Relaxed structures from a DFT study of an adlayer of chd on Ir(111)

They can include metastable forms and reference structures, such as a clean host or a free molecule. Learned potentials proposed many of the starting structures, and made any amorphous part.

A slab (C18H24Ir96), relaxed in rev-vdW-DF2 with the first 64 atoms held:
138
Lattice="10.9144 0 0 -5.4572 9.4522 0 0 0 30" pbc="T T F"
Ir 1.364 0.788 6
Ir 4.093 0.788 6
Ir 6.822 0.788 6
Ir 9.55 0.788 6
Ir 0 3.151 6
Ir 2.729 3.151 6
Ir 5.457 3.151 6
Ir 8.186 3.151 6
Ir -1.364 5.514 6
Ir 1.364 5.514 6
Ir 4.093 5.514 6
Ir 6.822 5.514 6
Ir -2.729 7.877 6
Ir 0 7.877 6
Ir 2.729 7.877 6
Ir 5.457 7.877 6
Ir 0 0 8.228
Ir 2.729 0 8.228
Ir 5.457 0 8.228
Ir 8.186 0 8.228
Ir -1.364 2.363 8.228
Ir 1.364 2.363 8.228
Ir 4.093 2.363 8.228
Ir 6.822 2.363 8.228
Ir -2.729 4.726 8.228
Ir 0 4.726 8.228
Ir 2.729 4.726 8.228
Ir 5.457 4.726 8.228
Ir -4.093 7.089 8.228
Ir -1.364 7.089 8.228
Ir 1.364 7.089 8.228
Ir 4.093 7.089 8.228
Ir 0 1.575 10.456
Ir 2.729 1.575 10.456
Ir 5.457 1.575 10.456
Ir 8.186 1.575 10.456
Ir -1.364 3.938 10.456
Ir 1.364 3.938 10.456
Ir 4.093 3.938 10.456
Ir 6.822 3.938 10.456
Ir -2.729 6.301 10.456
Ir 0 6.301 10.456
Ir 2.729 6.301 10.456
Ir 5.457 6.301 10.456
Ir -4.093 8.665 10.456
Ir -1.364 8.665 10.456
Ir 1.364 8.665 10.456
Ir 4.093 8.665 10.456
Ir 1.364 0.788 12.684
Ir 4.093 0.788 12.684
Ir 6.822 0.788 12.684
Ir 9.55 0.788 12.684
Ir 0 3.151 12.684
Ir 2.729 3.151 12.684
Ir 5.457 3.151 12.684
Ir 8.186 3.151 12.684
Ir -1.364 5.514 12.684
Ir 1.364 5.514 12.684
Ir 4.093 5.514 12.684
Ir 6.822 5.514 12.684
Ir -2.729 7.877 12.684
Ir 0 7.877 12.684
Ir 2.729 7.877 12.684
Ir 5.457 7.877 12.684
Ir 5.452 0.017 14.942
Ir 8.195 0.001 14.886
Ir 1.365 2.343 14.896
Ir -1.341 2.355 14.91
Ir 4.101 2.352 14.901
Ir 6.82 2.361 14.916
Ir 0.001 4.735 14.882
Ir 2.745 4.719 14.888
Ir 5.473 4.703 14.909
Ir 8.18 4.734 14.933
Ir -4.07 7.094 14.919
Ir -1.356 7.083 14.928
Ir 1.357 7.093 14.886
Ir 4.114 7.095 14.894
Ir -2.71 9.42 14.926
Ir -5.446 9.451 14.919
Ir 2.728 1.555 17.018
Ir 8.213 1.562 17.043
Ir -1.345 3.948 17.048
Ir 1.36 3.946 17.028
Ir 2.764 6.291 17.039
Ir 5.46 6.264 17.038
Ir 1.413 8.681 17.025
Ir 0.076 6.274 17.146
Ir 4.043 3.946 17.159
Ir 6.825 3.926 17.161
Ir -2.713 6.284 17.18
Ir -4.139 8.637 17.154
Ir 4.068 8.631 17.164
Ir 0.013 1.625 17.28
Ir 5.442 1.591 17.279
Ir -1.335 8.616 17.277
H 8.49 1.598 19.215
C 3.818 3.391 19.212
C 0.385 6.809 19.194
C -0.386 8.083 19.242
C 4.612 8.479 19.214
C -4.857 8.903 19.177
C 0.787 0.907 19.263
C 4.589 2.112 19.258
C 6.008 2.229 19.321
C 6.621 3.587 19.276
C -2.415 6.595 19.284
C -1.803 7.96 19.323
C -0.299 1.82 19.431
H 2.746 3.225 19.398
H -1.65 4.567 19.356
H 5.903 5.622 19.417
H 1.46 6.985 19.359
H 1.802 1.264 19.478
H 4.541 7.412 19.474
H 7.65 3.546 19.642
H 4.12 1.23 19.709
H -0.027 2.839 19.72
H -3.431 6.628 19.685
H 0.092 8.972 19.667
H 6.574 1.418 19.79
H -4.204 8.328 19.848
H -2.359 8.762 19.816
C 9.285 1.335 19.958
C 5.837 4.692 20.013
C -1.612 5.482 19.987
C 4.361 4.378 20.237
H 0.477 4.912 20.228
H 3.758 5.302 20.229
C -0.144 5.823 20.224
H 2.74 8.927 20.223
C 3.784 9.285 20.211
H 9.022 1.898 20.873
H -2.103 5.218 20.943
H 6.329 4.906 20.981
H 4.224 3.917 21.236
H -0.025 6.293 21.223
H 4.2 9.082 21.22

A slab (C18H24Ir96), relaxed in rev-vdW-DF2 with the first 64 atoms held:
138
Lattice="10.9144 0 0 -5.4572 9.4522 0 0 0 30" pbc="T T F"
Ir 1.364 0.788 6
Ir 4.093 0.788 6
Ir 6.822 0.788 6
Ir 9.55 0.788 6
Ir 0 3.151 6
Ir 2.729 3.151 6
Ir 5.457 3.151 6
Ir 8.186 3.151 6
Ir -1.364 5.514 6
Ir 1.364 5.514 6
Ir 4.093 5.514 6
Ir 6.822 5.514 6
Ir -2.729 7.877 6
Ir 0 7.877 6
Ir 2.729 7.877 6
Ir 5.457 7.877 6
Ir 0 0 8.228
Ir 2.729 0 8.228
Ir 5.457 0 8.228
Ir 8.186 0 8.228
Ir -1.364 2.363 8.228
Ir 1.364 2.363 8.228
Ir 4.093 2.363 8.228
Ir 6.822 2.363 8.228
Ir -2.729 4.726 8.228
Ir 0 4.726 8.228
Ir 2.729 4.726 8.228
Ir 5.457 4.726 8.228
Ir -4.093 7.089 8.228
Ir -1.364 7.089 8.228
Ir 1.364 7.089 8.228
Ir 4.093 7.089 8.228
Ir 0 1.575 10.456
Ir 2.729 1.575 10.456
Ir 5.457 1.575 10.456
Ir 8.186 1.575 10.456
Ir -1.364 3.938 10.456
Ir 1.364 3.938 10.456
Ir 4.093 3.938 10.456
Ir 6.822 3.938 10.456
Ir -2.729 6.301 10.456
Ir 0 6.301 10.456
Ir 2.729 6.301 10.456
Ir 5.457 6.301 10.456
Ir -4.093 8.665 10.456
Ir -1.364 8.665 10.456
Ir 1.364 8.665 10.456
Ir 4.093 8.665 10.456
Ir 1.364 0.788 12.684
Ir 4.093 0.788 12.684
Ir 6.822 0.788 12.684
Ir 9.55 0.788 12.684
Ir 0 3.151 12.684
Ir 2.729 3.151 12.684
Ir 5.457 3.151 12.684
Ir 8.186 3.151 12.684
Ir -1.364 5.514 12.684
Ir 1.364 5.514 12.684
Ir 4.093 5.514 12.684
Ir 6.822 5.514 12.684
Ir -2.729 7.877 12.684
Ir 0 7.877 12.684
Ir 2.729 7.877 12.684
Ir 5.457 7.877 12.684
Ir 5.477 0.014 14.935
Ir 6.835 2.338 14.891
Ir 1.355 2.376 14.89
Ir 4.109 2.361 14.897
Ir 9.538 2.35 14.915
Ir -2.715 4.71 14.892
Ir -0.001 4.72 14.923
Ir 2.712 4.738 14.887
Ir 5.466 4.744 14.904
Ir -4.092 7.095 14.885
Ir -1.343 7.075 14.909
Ir 1.36 7.09 14.927
Ir 4.115 7.094 14.944
Ir -2.723 9.449 14.887
Ir 2.738 9.435 14.946
Ir 5.448 9.445 14.897
Ir 0.002 1.584 17.037
Ir 2.701 1.569 17.033
Ir 6.831 3.93 17.021
Ir 4.076 3.959 17.028
Ir -2.715 6.29 17.021
Ir 2.747 6.316 17.047
Ir -1.378 8.649 17.049
Ir -4.083 8.681 17.097
Ir 8.174 1.526 17.172
Ir 5.378 1.627 17.247
Ir -1.387 3.899 17.177
Ir 1.39 3.916 17.155
Ir 1.329 8.651 17.159
Ir 4.141 8.659 17.247
Ir 5.48 6.242 17.289
Ir -0.007 6.262 17.311
C -4.55 8.354 19.129
C 7.443 1.1 19.166
C 6.307 2.038 19.22
C 1.425 4.298 19.247
C 6.473 6.879 19.186
C 1.528 9.117 19.227
C -1.393 4.33 19.271
C 0.738 5.62 19.305
C -0.691 5.652 19.304
H -3.429 6.468 19.332
C 4.939 8.822 19.294
H -1.497 9.146 19.266
C 4.943 1.623 19.379
H 6.553 3.095 19.4
C 5.353 6.023 19.449
H 10.386 0.452 19.5
H -2.455 4.447 19.542
H 2.488 4.401 19.507
H 3.246 6.467 19.512
H 2.356 8.464 19.485
H 4.226 2.419 19.607
H 1.051 2.22 19.696
H 5.592 4.986 19.707
H 1.282 6.46 19.739
H -3.802 8.884 19.744
H 8.277 1.356 19.84
H -1.201 6.5 19.775
C 4.615 0.273 19.97
C 0.783 3.208 20.11
H -1.223 2.369 20.186
C 4.137 6.585 20.16
C -0.74 3.352 20.251
C 0.418 8.931 20.261
H 0.172 7.873 20.414
C 4.338 8.059 20.483
H 4.008 0.407 20.885
H 3.422 8.516 20.879
H 1.243 3.251 21.117
H 3.946 5.999 21.077
H 0.839 9.287 21.226
H -0.969 3.735 21.266
H 5.084 8.137 21.303

A slab (C18H24Ir96), relaxed in rev-vdW-DF2 with the first 64 atoms held:
138
Lattice="10.9144 0 0 -5.4572 9.4522 0 0 0 30" pbc="T T F"
Ir 1.364 0.788 6
Ir 4.093 0.788 6
Ir 6.822 0.788 6
Ir 9.55 0.788 6
Ir 0 3.151 6
Ir 2.729 3.151 6
Ir 5.457 3.151 6
Ir 8.186 3.151 6
Ir -1.364 5.514 6
Ir 1.364 5.514 6
Ir 4.093 5.514 6
Ir 6.822 5.514 6
Ir -2.729 7.877 6
Ir 0 7.877 6
Ir 2.729 7.877 6
Ir 5.457 7.877 6
Ir 0 0 8.228
Ir 2.729 0 8.228
Ir 5.457 0 8.228
Ir 8.186 0 8.228
Ir -1.364 2.363 8.228
Ir 1.364 2.363 8.228
Ir 4.093 2.363 8.228
Ir 6.822 2.363 8.228
Ir -2.729 4.726 8.228
Ir 0 4.726 8.228
Ir 2.729 4.726 8.228
Ir 5.457 4.726 8.228
Ir -4.093 7.089 8.228
Ir -1.364 7.089 8.228
Ir 1.364 7.089 8.228
Ir 4.093 7.089 8.228
Ir 0 1.575 10.456
Ir 2.729 1.575 10.456
Ir 5.457 1.575 10.456
Ir 8.186 1.575 10.456
Ir -1.364 3.938 10.456
Ir 1.364 3.938 10.456
Ir 4.093 3.938 10.456
Ir 6.822 3.938 10.456
Ir -2.729 6.301 10.456
Ir 0 6.301 10.456
Ir 2.729 6.301 10.456
Ir 5.457 6.301 10.456
Ir -4.093 8.665 10.456
Ir -1.364 8.665 10.456
Ir 1.364 8.665 10.456
Ir 4.093 8.665 10.456
Ir 1.364 0.788 12.684
Ir 4.093 0.788 12.684
Ir 6.822 0.788 12.684
Ir 9.55 0.788 12.684
Ir 0 3.151 12.684
Ir 2.729 3.151 12.684
Ir 5.457 3.151 12.684
Ir 8.186 3.151 12.684
Ir -1.364 5.514 12.684
Ir 1.364 5.514 12.684
Ir 4.093 5.514 12.684
Ir 6.822 5.514 12.684
Ir -2.729 7.877 12.684
Ir 0 7.877 12.684
Ir 2.729 7.877 12.684
Ir 5.457 7.877 12.684
Ir 0.022 0.002 14.889
Ir 4.07 2.345 14.901
Ir -1.346 2.362 14.881
Ir 1.364 2.359 14.923
Ir 6.823 2.368 14.892
Ir -2.722 4.726 14.9
Ir 0.019 4.733 14.924
Ir 2.727 4.719 14.895
Ir 5.472 4.738 14.928
Ir -4.074 7.076 14.899
Ir 1.345 7.092 14.909
Ir 4.112 7.073 14.913
Ir -2.697 9.443 14.945
Ir 0.001 9.438 14.902
Ir 2.726 9.442 14.88
Ir -1.359 7.082 14.951
Ir 5.449 1.614 17.024
Ir 8.213 1.579 17.024
Ir -1.337 3.914 17.039
Ir 4.096 3.931 17.039
Ir 2.725 6.301 17.05
Ir -4.084 8.637 17.02
Ir 4.086 8.661 17.037
Ir -2.751 6.237 17.139
Ir 1.415 8.713 17.136
Ir -0.04 1.538 17.163
Ir 1.37 3.94 17.177
Ir 6.844 3.889 17.163
Ir 0.023 6.308 17.164
Ir 2.699 1.571 17.288
Ir 5.409 6.33 17.294
Ir -1.321 8.674 17.278
C 0.323 1.055 19.214
H 4.216 4.193 19.191
C 7.225 4.278 19.219
C 7.576 5.742 19.174
C -0.39 9.2 19.245
C 1.098 9.239 19.189
C 1.816 1.082 19.259
C 2.424 2.369 19.332
C 1.554 3.581 19.288
C 6.407 6.63 19.267
C -0.11 6.705 19.273
C -0.988 7.911 19.32
H 10.846 0.042 19.396
H 6.938 0.805 19.356
H -0.571 3.966 19.414
C 5.075 6.145 19.442
H 2.025 6.34 19.374
H 8.115 3.686 19.483
H -4.307 7.686 19.488
H 2.345 0.231 19.703
H 4.536 0.603 19.676
H 2.105 4.447 19.663
H -0.644 5.833 19.66
H 4.329 6.888 19.74
H 3.406 2.454 19.806
H -2.503 6.022 19.831
H -1.964 7.829 19.804
C 4.829 4.746 19.95
C 0.202 3.451 20.018
C 1.25 6.845 19.989
C -0.259 2.014 20.243
H 9.554 1.952 20.24
H 5.899 2.877 20.214
C 6.108 3.96 20.208
C 1.694 8.287 20.216
H 2.794 8.368 20.209
H 4.198 4.787 20.857
H 0.252 3.989 20.983
H 1.216 6.301 20.951
H 0.077 1.665 21.241
H 6.484 4.217 21.221
H 1.358 8.63 21.216

A slab (C24H32Ir96), relaxed in rev-vdW-DF2 with the first 64 atoms held:
152
Lattice="10.9144 0 0 -5.4572 9.4522 0 0 0 30" pbc="T T F"
Ir 1.364 0.788 6
Ir 4.093 0.788 6
Ir 6.822 0.788 6
Ir 9.55 0.788 6
Ir 0 3.151 6
Ir 2.729 3.151 6
Ir 5.457 3.151 6
Ir 8.186 3.151 6
Ir -1.364 5.514 6
Ir 1.364 5.514 6
Ir 4.093 5.514 6
Ir 6.822 5.514 6
Ir -2.729 7.877 6
Ir 0 7.877 6
Ir 2.729 7.877 6
Ir 5.457 7.877 6
Ir 0 0 8.228
Ir 2.729 0 8.228
Ir 5.457 0 8.228
Ir 8.186 0 8.228
Ir -1.364 2.363 8.228
Ir 1.364 2.363 8.228
Ir 4.093 2.363 8.228
Ir 6.822 2.363 8.228
Ir -2.729 4.726 8.228
Ir 0 4.726 8.228
Ir 2.729 4.726 8.228
Ir 5.457 4.726 8.228
Ir -4.093 7.089 8.228
Ir -1.364 7.089 8.228
Ir 1.364 7.089 8.228
Ir 4.093 7.089 8.228
Ir 0 1.575 10.456
Ir 2.729 1.575 10.456
Ir 5.457 1.575 10.456
Ir 8.186 1.575 10.456
Ir -1.364 3.938 10.456
Ir 1.364 3.938 10.456
Ir 4.093 3.938 10.456
Ir 6.822 3.938 10.456
Ir -2.729 6.301 10.456
Ir 0 6.301 10.456
Ir 2.729 6.301 10.456
Ir 5.457 6.301 10.456
Ir -4.093 8.665 10.456
Ir -1.364 8.665 10.456
Ir 1.364 8.665 10.456
Ir 4.093 8.665 10.456
Ir 1.364 0.788 12.684
Ir 4.093 0.788 12.684
Ir 6.822 0.788 12.684
Ir 9.55 0.788 12.684
Ir 0 3.151 12.684
Ir 2.729 3.151 12.684
Ir 5.457 3.151 12.684
Ir 8.186 3.151 12.684
Ir -1.364 5.514 12.684
Ir 1.364 5.514 12.684
Ir 4.093 5.514 12.684
Ir 6.822 5.514 12.684
Ir -2.729 7.877 12.684
Ir 0 7.877 12.684
Ir 2.729 7.877 12.684
Ir 5.457 7.877 12.684
Ir 2.736 0 14.919
Ir 8.196 0.005 14.925
Ir 4.088 2.346 14.916
Ir 1.372 2.351 14.907
Ir 6.829 2.36 14.892
Ir 9.541 2.362 14.94
Ir 0.01 4.702 14.91
Ir 2.741 4.71 14.899
Ir 5.441 4.728 14.905
Ir 8.187 4.707 14.925
Ir -1.364 7.084 14.887
Ir 1.359 7.089 14.922
Ir 4.096 7.09 14.903
Ir 6.809 7.089 14.913
Ir 0.006 9.45 14.889
Ir 5.447 9.451 14.898
Ir 0.01 1.561 17.044
Ir 5.464 1.553 17.013
Ir -2.736 6.314 17.041
Ir 2.735 6.276 17.025
Ir 6.842 3.963 17.084
Ir 0.021 6.305 17.077
Ir -4.095 8.642 17.073
Ir -1.329 8.643 17.134
Ir 1.393 8.651 17.132
Ir 2.726 1.546 17.245
Ir 1.435 3.914 17.151
Ir 4.118 3.901 17.19
Ir -1.323 3.977 17.195
Ir 5.454 6.322 17.179
Ir 4.097 8.639 17.198
Ir 8.209 1.627 17.264
H 6.412 3.901 18.812
H -0.296 5.897 18.845
C 5.2 4.188 18.962
C -0.502 4.699 19.009
H -3.697 9.207 18.951
C 2.642 0.518 19.116
C 7.33 0.962 19.234
C 0.868 4.105 19.162
C 5.213 5.672 19.173
C 3.407 8.478 19.227
C 1.979 8.952 19.161
C -1.555 9.146 19.162
H -0.326 1.464 19.283
H 4.731 0.383 19.401
H 6.342 1.393 19.431
C 8.461 1.812 19.42
H 0.736 3.071 19.502
H 4.191 5.941 19.481
H 3.406 7.411 19.472
H 8.233 2.841 19.701
H 1.258 8.406 19.794
H 1.734 5.923 19.932
C 9.747 1.271 19.997
H 7.176 5.745 20.001
H -2.459 7.434 20.104
H 4.594 2.391 20.157
C 4.977 3.412 20.214
C 1.673 4.854 20.21
H 2.699 4.47 20.283
H -2.309 4.834 20.322
C -1.222 4.758 20.31
C 6.164 6.069 20.282
H -0.698 7.47 20.259
C -1.599 8.102 20.261
H 5.247 8.823 20.345
C 4.229 9.23 20.269
C 2.324 1.112 20.443
H 6.213 7.159 20.415
H 1.649 1.965 20.517
H -0.912 1.837 20.911
H 3.742 9.063 21.254
C 5.209 3.987 21.411
C -0.54 4.73 21.472
C 2.831 0.577 21.573
C 0.959 4.701 21.573
C 5.716 5.391 21.595
C -1.721 8.83 21.617
H -0.715 9.158 21.951
H 1.267 3.749 22.051
H 4.912 5.993 22.064
H 4.986 3.416 22.319
H 6.542 5.395 22.331
H 1.294 5.49 22.273
H -1.102 4.733 22.413
H -2.069 8.129 22.399
H 2.581 1.044 22.533

A slab (C24H32Ir96), relaxed in rev-vdW-DF2 with the first 64 atoms held:
152
Lattice="10.9144 0 0 -5.4572 9.4522 0 0 0 30" pbc="T T F"
Ir 1.364 0.788 6
Ir 4.093 0.788 6
Ir 6.822 0.788 6
Ir 9.55 0.788 6
Ir 0 3.151 6
Ir 2.729 3.151 6
Ir 5.457 3.151 6
Ir 8.186 3.151 6
Ir -1.364 5.514 6
Ir 1.364 5.514 6
Ir 4.093 5.514 6
Ir 6.822 5.514 6
Ir -2.729 7.877 6
Ir 0 7.877 6
Ir 2.729 7.877 6
Ir 5.457 7.877 6
Ir 0 0 8.228
Ir 2.729 0 8.228
Ir 5.457 0 8.228
Ir 8.186 0 8.228
Ir -1.364 2.363 8.228
Ir 1.364 2.363 8.228
Ir 4.093 2.363 8.228
Ir 6.822 2.363 8.228
Ir -2.729 4.726 8.228
Ir 0 4.726 8.228
Ir 2.729 4.726 8.228
Ir 5.457 4.726 8.228
Ir -4.093 7.089 8.228
Ir -1.364 7.089 8.228
Ir 1.364 7.089 8.228
Ir 4.093 7.089 8.228
Ir 0 1.575 10.456
Ir 2.729 1.575 10.456
Ir 5.457 1.575 10.456
Ir 8.186 1.575 10.456
Ir -1.364 3.938 10.456
Ir 1.364 3.938 10.456
Ir 4.093 3.938 10.456
Ir 6.822 3.938 10.456
Ir -2.729 6.301 10.456
Ir 0 6.301 10.456
Ir 2.729 6.301 10.456
Ir 5.457 6.301 10.456
Ir -4.093 8.665 10.456
Ir -1.364 8.665 10.456
Ir 1.364 8.665 10.456
Ir 4.093 8.665 10.456
Ir 1.364 0.788 12.684
Ir 4.093 0.788 12.684
Ir 6.822 0.788 12.684
Ir 9.55 0.788 12.684
Ir 0 3.151 12.684
Ir 2.729 3.151 12.684
Ir 5.457 3.151 12.684
Ir 8.186 3.151 12.684
Ir -1.364 5.514 12.684
Ir 1.364 5.514 12.684
Ir 4.093 5.514 12.684
Ir 6.822 5.514 12.684
Ir -2.729 7.877 12.684
Ir 0 7.877 12.684
Ir 2.729 7.877 12.684
Ir 5.457 7.877 12.684
Ir 1.381 2.359 14.889
Ir 4.092 2.358 14.909
Ir 6.807 2.357 14.911
Ir 9.545 2.367 14.882
Ir 0.003 4.719 14.907
Ir 2.733 4.721 14.915
Ir 5.452 4.702 14.922
Ir 8.182 4.716 14.929
Ir -4.085 7.096 14.894
Ir -1.349 7.099 14.897
Ir 1.377 7.074 14.889
Ir 4.112 7.074 14.9
Ir -5.451 9.443 14.922
Ir -2.71 9.441 14.924
Ir 0.011 9.444 14.924
Ir 2.739 9.434 14.903
Ir 8.21 1.542 17.014
Ir 0.012 6.294 17.032
Ir 5.513 6.26 17.035
Ir 5.446 1.542 17.143
Ir 0.004 1.597 17.053
Ir 2.679 1.568 17.058
Ir 1.314 3.908 17.137
Ir -2.716 6.317 17.052
Ir 2.767 6.289 17.148
Ir 1.441 8.602 17.129
Ir -1.379 3.947 17.191
Ir 6.843 3.901 17.206
Ir -4.097 8.657 17.206
Ir 4.128 8.665 17.194
Ir 4.077 3.928 17.33
Ir -1.34 8.666 17.319
H 4.504 3.154 18.657
H -1.675 7.904 18.673
C 5.2 0.359 18.833
C 3.029 5.113 18.836
C 1.697 4.502 19.119
C 1.026 9.11 19.126
H 7.543 2.344 19.2
C 7.555 3.455 19.223
H 6.169 7.106 19.215
C 6.123 8.22 19.226
C -1.941 3.955 19.257
H 0.977 5.313 19.339
C 4.691 8.692 19.254
H 7.249 0.401 19.413
H -0.296 1.339 19.383
H -2.444 6.043 19.405
H -1.264 3.223 19.727
H 4.019 7.954 19.725
H 3.542 1.348 19.884
H 4.773 5.943 19.903
C 10.028 0.581 19.956
C 4.451 0.759 20.02
H 8.989 0.939 19.972
C -1.846 5.29 19.972
C 3.805 5.454 20.023
H -0.812 5.661 19.985
H 0.13 7.38 20.044
H 2.372 2.707 20.113
C 1.685 3.546 20.295
H 5.658 3.486 20.339
C 6.673 3.889 20.325
C 0.919 8.116 20.268
H -2.881 8.347 20.317
C -3.916 8.695 20.316
H 0.683 3.119 20.448
H 1.86 7.563 20.418
C 1.095 0.001 21.335
C 4.845 0.395 21.262
C 7.102 4.652 21.348
C 3.373 5.138 21.267
C 10.606 0.525 21.375
C -2.429 5.227 21.387
C 2.136 4.332 21.54
C 0.533 8.912 21.529
H -0.338 1.529 21.835
H -2.445 6.239 21.829
H 6.866 0.034 21.895
H 1.317 5.003 21.876
H -1.776 4.619 22.047
H 4.512 9.336 22.018
H 4.282 0.767 22.125
H 3.974 5.451 22.127
H 1.771 0.247 22.161
H 6.429 4.859 22.186
H 2.318 3.644 22.384
H 0.266 8.225 22.352

A slab (C24H32Ir96), relaxed in rev-vdW-DF2 with the first 64 atoms held:
152
Lattice="10.9144 0 0 -5.4572 9.4522 0 0 0 30" pbc="T T F"
Ir 1.364 0.788 6
Ir 4.093 0.788 6
Ir 6.822 0.788 6
Ir 9.55 0.788 6
Ir 0 3.151 6
Ir 2.729 3.151 6
Ir 5.457 3.151 6
Ir 8.186 3.151 6
Ir -1.364 5.514 6
Ir 1.364 5.514 6
Ir 4.093 5.514 6
Ir 6.822 5.514 6
Ir -2.729 7.877 6
Ir 0 7.877 6
Ir 2.729 7.877 6
Ir 5.457 7.877 6
Ir 0 0 8.228
Ir 2.729 0 8.228
Ir 5.457 0 8.228
Ir 8.186 0 8.228
Ir -1.364 2.363 8.228
Ir 1.364 2.363 8.228
Ir 4.093 2.363 8.228
Ir 6.822 2.363 8.228
Ir -2.729 4.726 8.228
Ir 0 4.726 8.228
Ir 2.729 4.726 8.228
Ir 5.457 4.726 8.228
Ir -4.093 7.089 8.228
Ir -1.364 7.089 8.228
Ir 1.364 7.089 8.228
Ir 4.093 7.089 8.228
Ir 0 1.575 10.456
Ir 2.729 1.575 10.456
Ir 5.457 1.575 10.456
Ir 8.186 1.575 10.456
Ir -1.364 3.938 10.456
Ir 1.364 3.938 10.456
Ir 4.093 3.938 10.456
Ir 6.822 3.938 10.456
Ir -2.729 6.301 10.456
Ir 0 6.301 10.456
Ir 2.729 6.301 10.456
Ir 5.457 6.301 10.456
Ir -4.093 8.665 10.456
Ir -1.364 8.665 10.456
Ir 1.364 8.665 10.456
Ir 4.093 8.665 10.456
Ir 1.364 0.788 12.684
Ir 4.093 0.788 12.684
Ir 6.822 0.788 12.684
Ir 9.55 0.788 12.684
Ir 0 3.151 12.684
Ir 2.729 3.151 12.684
Ir 5.457 3.151 12.684
Ir 8.186 3.151 12.684
Ir -1.364 5.514 12.684
Ir 1.364 5.514 12.684
Ir 4.093 5.514 12.684
Ir 6.822 5.514 12.684
Ir -2.729 7.877 12.684
Ir 0 7.877 12.684
Ir 2.729 7.877 12.684
Ir 5.457 7.877 12.684
Ir 2.735 0.003 14.917
Ir 8.197 0.004 14.921
Ir -1.36 2.369 14.916
Ir 1.369 2.358 14.908
Ir 4.082 2.354 14.907
Ir 6.832 2.357 14.896
Ir 0.007 4.705 14.917
Ir 2.741 4.718 14.906
Ir 5.444 4.724 14.908
Ir 8.188 4.705 14.927
Ir -1.362 7.079 14.889
Ir 1.364 7.086 14.918
Ir 4.101 7.089 14.908
Ir 6.811 7.086 14.905
Ir 0.001 9.445 14.891
Ir 5.442 9.449 14.91
Ir 0.001 1.576 17.043
Ir 5.447 1.558 17.008
Ir -2.731 6.313 17.043
Ir 2.736 6.282 17.03
Ir 6.842 3.951 17.1
Ir 0.018 6.3 17.078
Ir -4.08 8.638 17.057
Ir -1.335 8.644 17.137
Ir 1.365 8.688 17.122
Ir 2.722 1.551 17.244
Ir 8.17 1.595 17.167
Ir 1.432 3.918 17.154
Ir 4.118 3.911 17.199
Ir -1.34 3.95 17.227
Ir 5.471 6.316 17.17
Ir 4.126 8.659 17.265
H 6.458 3.904 18.809
H -0.301 5.859 18.849
C 5.221 4.207 18.951
C -0.505 4.665 19.029
H -3.65 9.281 19.011
C 2.689 0.566 19.147
C 1.872 9.112 19.146
C 7.612 1.138 19.192
C 0.866 4.071 19.173
C 5.267 5.69 19.184
C 3.093 8.305 19.236
C -1.511 9.187 19.16
H -0.319 1.446 19.305
H 4.789 0.424 19.364
H 6.682 1.691 19.402
H 2.953 7.24 19.439
C 4.386 8.878 19.421
H 0.732 3.031 19.502
H 4.264 5.989 19.526
H 5.177 8.187 19.701
H 1.048 8.748 19.782
H 7.254 5.669 19.944
C 9.989 0.813 20
H 1.701 5.883 19.963
H 4.649 2.385 20.115
H -2.405 7.491 20.14
C 8.647 1.488 20.249
C 5.03 3.405 20.19
C 1.67 4.812 20.228
H -0.643 7.501 20.242
H 8.773 2.574 20.332
H 2.706 4.449 20.286
C -1.213 4.726 20.337
C 6.27 6.024 20.275
C -1.532 8.149 20.268
H -2.299 4.785 20.353
H 6.384 7.104 20.449
C 2.453 1.197 20.476
H 1.816 2.078 20.563
H -0.333 0.753 20.931
H 8.249 1.137 21.226
C 5.301 3.948 21.393
C -0.528 4.698 21.497
C 2.985 0.662 21.593
C 0.969 4.648 21.594
C 5.843 5.335 21.588
C -1.602 8.888 21.622
H -0.58 9.19 21.929
H 1.263 3.686 22.059
H 5.07 5.95 22.093
H 5.099 3.357 22.294
H 6.693 5.306 22.296
H 1.322 5.423 22.299
H -1.089 4.696 22.438
H -1.949 8.201 22.417
H 2.789 1.15 22.556
